Relaxed structures: Pm-3m BaZrO3(110) on Imma MgB7(010)

2 cells of BaZrO3(110) on 1 of MgB7(010), with [1-10] along [100]; the film is strained by +0.4% and −3.5% in the plane and +0.9% along its normal. The learned potential PET-MAD placed the film on the substrate, for up to three pairs of terminations. DFT then relaxed up to 6 Å on each side of the interface, with the rest of the substrate held and the rest of the film rigid, and the same atoms of each slab alone.

The interface (112 B, 14 Ba, 16 Mg, 42 O and 14 Zr atoms), relaxed in r2SCAN+rVV10:
198
Lattice="5.9545 0 0 0 8.0925 0 0 0 56" pbc="T T F"
Mg 4.498 1.989 7.242
Mg 5.935 5.217 7.714
B 3 4.261 8.227
B 5.944 7.854 8.156
B 0.029 3.065 8.469
B 2.958 0.984 8.614
B 0.026 1.389 8.915
B 2.97 2.672 8.917
B 4.498 0.346 9.011
B 1.458 0.353 9.007
B 1.521 3.699 9.012
B 4.454 3.698 9.042
B 2.051 5.392 9.204
B 3.911 5.39 9.215
B 0.949 6.776 9.229
B 5.014 6.773 9.235
B 0.932 1.325 10.5
B 5.027 1.327 10.511
B 2.05 2.719 10.512
B 3.91 2.719 10.53
B 1.515 4.409 10.674
B 4.447 4.406 10.69
B 2.979 5.47 10.727
B 0.001 6.676 10.741
B 1.471 7.732 10.675
B 4.482 7.734 10.681
B 0.002 4.97 11.36
B 2.977 7.168 11.365
B 0.001 0.204 11.577
B 2.977 3.841 11.578
Mg 2.977 1.097 12.443
Mg 0 2.95 12.443
Mg 1.489 6.069 12.443
Mg 4.466 6.069 12.443
B 0 0.198 13.314
B 2.977 3.848 13.314
B 0 4.98 13.571
B 2.977 7.159 13.571
B 1.506 4.408 14.233
B 4.448 4.408 14.233
B 2.977 5.473 14.186
B 0 6.666 14.186
B 1.471 7.731 14.233
B 4.484 7.731 14.233
B 0.927 1.322 14.381
B 5.027 1.322 14.381
B 2.05 2.724 14.381
B 3.904 2.724 14.381
B 2.05 5.368 15.713
B 3.904 5.368 15.713
B 0.927 6.771 15.713
B 5.027 6.771 15.713
B 1.471 0.361 15.861
B 4.484 0.361 15.861
B 0 1.427 15.908
B 2.977 2.619 15.908
B 1.506 3.685 15.861
B 4.448 3.685 15.861
B 2.977 0.934 16.523
B 0 3.113 16.523
B 2.977 4.244 16.78
B 0 7.894 16.78
Mg 1.489 2.023 17.651
Mg 4.466 2.023 17.651
Mg 0 5.143 17.651
Mg 2.977 6.996 17.651
B 2.977 4.244 18.522
B 0 7.894 18.522
B 2.977 0.934 18.779
B 0 3.113 18.779
B 1.471 0.361 19.441
B 4.483 0.361 19.441
B 0 1.427 19.394
B 2.977 2.619 19.394
B 1.506 3.685 19.441
B 4.448 3.685 19.441
B 2.05 5.368 19.589
B 3.904 5.368 19.589
B 0.927 6.771 19.589
B 5.027 6.771 19.589
B 0.927 1.322 20.921
B 5.027 1.322 20.921
B 2.05 2.724 20.921
B 3.904 2.724 20.921
B 1.506 4.408 21.07
B 4.448 4.408 21.07
B 2.977 5.473 21.116
B 0 6.666 21.116
B 1.471 7.731 21.07
B 4.483 7.731 21.07
B 0 4.98 21.731
B 2.977 7.159 21.731
B 0 0.198 21.988
B 2.977 3.848 21.988
Mg 2.977 1.097 22.859
Mg 0 2.95 22.859
Mg 1.489 6.069 22.859
Mg 4.466 6.069 22.859
B 5.946 0.21 23.739
B 2.994 3.831 23.726
B 0.001 4.974 23.979
B 2.975 7.161 23.991
B 1.521 4.389 24.617
B 2.983 5.459 24.591
B 5.941 6.664 24.608
B 1.456 7.734 24.635
B 4.453 4.401 24.657
B 4.481 7.741 24.674
B 0.921 1.33 24.805
B 5.038 1.336 24.831
B 2.069 2.708 24.797
B 3.922 2.718 24.822
B 2.02 5.312 26.072
B 3.905 5.335 26.125
B 0.903 6.748 26.095
B 1.475 0.378 26.234
B 1.517 3.664 26.215
B 5.019 6.765 26.151
B 4.491 0.375 26.319
B 4.442 3.68 26.305
B 5.937 1.433 26.389
B 3.019 2.609 26.37
B 0.005 3.222 26.927
B 3 0.935 26.984
B 2.971 4.191 27.236
B 0.035 7.929 27.163
Mg 2.764 6.909 27.415
Mg 1.515 2.098 27.978
O 0.302 3.731 28.493
O 0.19 8.064 28.612
Ba 4.588 2.043 29.395
O 2.205 6.248 29.355
Ba 4.927 5.945 29.484
Zr 1.841 4.26 29.779
Zr 1.82 0.063 29.984
O 1.871 2.135 29.977
O 3.426 0.004 31.22
O 3.409 4.221 31.159
O 0.437 4.462 31.31
O 0.453 7.98 31.413
O 4.886 2.137 32.712
Zr 4.849 4.178 32.719
Zr 4.838 0.087 32.772
Ba 1.858 2.172 32.815
Ba 1.895 6.163 32.915
O 4.746 6.173 32.966
O 0.371 0.111 34.27
O 3.348 0.111 34.27
O 0.371 4.157 34.27
O 3.348 4.157 34.27
Zr 1.86 0.111 35.767
O 1.86 2.134 35.767
Ba 4.837 2.134 35.767
Zr 1.86 4.157 35.767
O 1.86 6.181 35.767
Ba 4.837 6.181 35.767
O 0.371 0.111 37.264
O 3.348 0.111 37.264
O 0.371 4.157 37.264
O 3.348 4.157 37.264
Zr 4.837 0.111 38.761
Ba 1.86 2.134 38.761
O 4.837 2.134 38.761
Zr 4.837 4.157 38.761
Ba 1.86 6.181 38.761
O 4.837 6.181 38.761
O 0.371 0.111 40.259
O 3.348 0.111 40.259
O 0.371 4.157 40.259
O 3.348 4.157 40.259
Zr 1.86 0.111 41.756
O 1.86 2.134 41.756
Ba 4.837 2.134 41.756
Zr 1.86 4.157 41.756
O 1.86 6.181 41.756
Ba 4.837 6.181 41.756
O 0.371 0.111 43.253
O 3.348 0.111 43.253
O 0.371 4.157 43.253
O 3.348 4.157 43.253
Ba 1.84 2.135 44.715
Ba 1.84 6.182 44.715
Zr 4.787 0.113 44.766
O 4.898 2.136 44.776
Zr 4.787 4.159 44.766
O 4.898 6.182 44.776
O 0.511 0.11 46.118
O 0.511 4.156 46.118
O 3.414 0.113 46.322
O 3.414 4.159 46.322
Zr 1.605 0.113 47.766
Ba 4.742 2.138 47.789
Zr 1.605 4.16 47.766
Ba 4.742 6.184 47.789
O 2.09 2.137 47.992
O 2.09 6.183 47.992
O 0.004 0.113 48.825
O 0.004 4.159 48.825

The strained slab of Pm-3m BaZrO3(110) alone (14 Ba, 42 O and 14 Zr atoms), relaxed in r2SCAN+rVV10:
70
Lattice="5.9545 0 0 0 8.0925 0 0 0 33.6" pbc="T T F"
O 0.029 0.121 6.744
O 0.029 4.167 6.744
O 2.103 2.144 7.577
O 2.103 6.19 7.577
Zr 1.626 0.12 7.804
Ba 4.758 2.144 7.758
Zr 1.626 4.167 7.804
Ba 4.758 6.19 7.757
O 3.418 0.12 9.239
O 3.418 4.167 9.239
O 0.517 0.12 9.448
O 0.517 4.167 9.448
Zr 4.795 0.12 10.795
Ba 1.843 2.143 10.844
O 4.894 2.143 10.796
Zr 4.795 4.167 10.795
Ba 1.843 6.19 10.844
O 4.894 6.19 10.797
O 0.374 0.12 12.31
O 3.352 0.12 12.31
O 0.374 4.166 12.31
O 3.352 4.166 12.31
Zr 1.863 0.12 13.807
O 1.863 2.143 13.807
Ba 4.84 2.143 13.807
Zr 1.863 4.166 13.807
O 1.863 6.189 13.807
Ba 4.84 6.189 13.807
O 0.374 0.12 15.304
O 3.352 0.12 15.304
O 0.374 4.166 15.304
O 3.352 4.166 15.304
Zr 4.84 0.12 16.801
Ba 1.863 2.143 16.801
O 4.84 2.143 16.801
Zr 4.84 4.166 16.801
Ba 1.863 6.189 16.801
O 4.84 6.189 16.801
O 0.374 0.12 18.298
O 3.352 0.12 18.298
O 0.374 4.166 18.298
O 3.352 4.166 18.298
Zr 1.863 0.12 19.796
O 1.863 2.143 19.796
Ba 4.84 2.143 19.796
Zr 1.863 4.166 19.796
O 1.863 6.189 19.796
Ba 4.84 6.189 19.796
O 0.374 0.12 21.293
O 3.352 0.12 21.293
O 0.374 4.166 21.293
O 3.352 4.166 21.293
Zr 4.791 0.121 22.806
Ba 1.844 2.144 22.755
O 4.902 2.145 22.816
Zr 4.791 4.168 22.806
Ba 1.844 6.191 22.755
O 4.902 6.191 22.816
O 0.515 0.119 24.158
O 0.515 4.165 24.158
O 3.418 0.122 24.362
O 3.418 4.168 24.362
Zr 1.609 0.122 25.805
Ba 4.746 2.147 25.829
Zr 1.609 4.168 25.805
Ba 4.746 6.193 25.829
O 2.093 2.146 26.032
O 2.093 6.192 26.032
O 0.008 0.122 26.865
O 0.008 4.168 26.865
